Relaxed crystal structures

CaGa2GeN4 (I-42m), relaxed in HSE06:
{"group": "I-42m", "cell": {"a": 4.878, "c": 8.362}, "sites": [["Ca", "2a", 0, 0, 0], ["Ga", "4d", 0, 0.5, 0.25], ["Ge", "2b", 0, 0, 0.5], ["N", "8i", 0.2127, 0.2127, 0.3643]]}
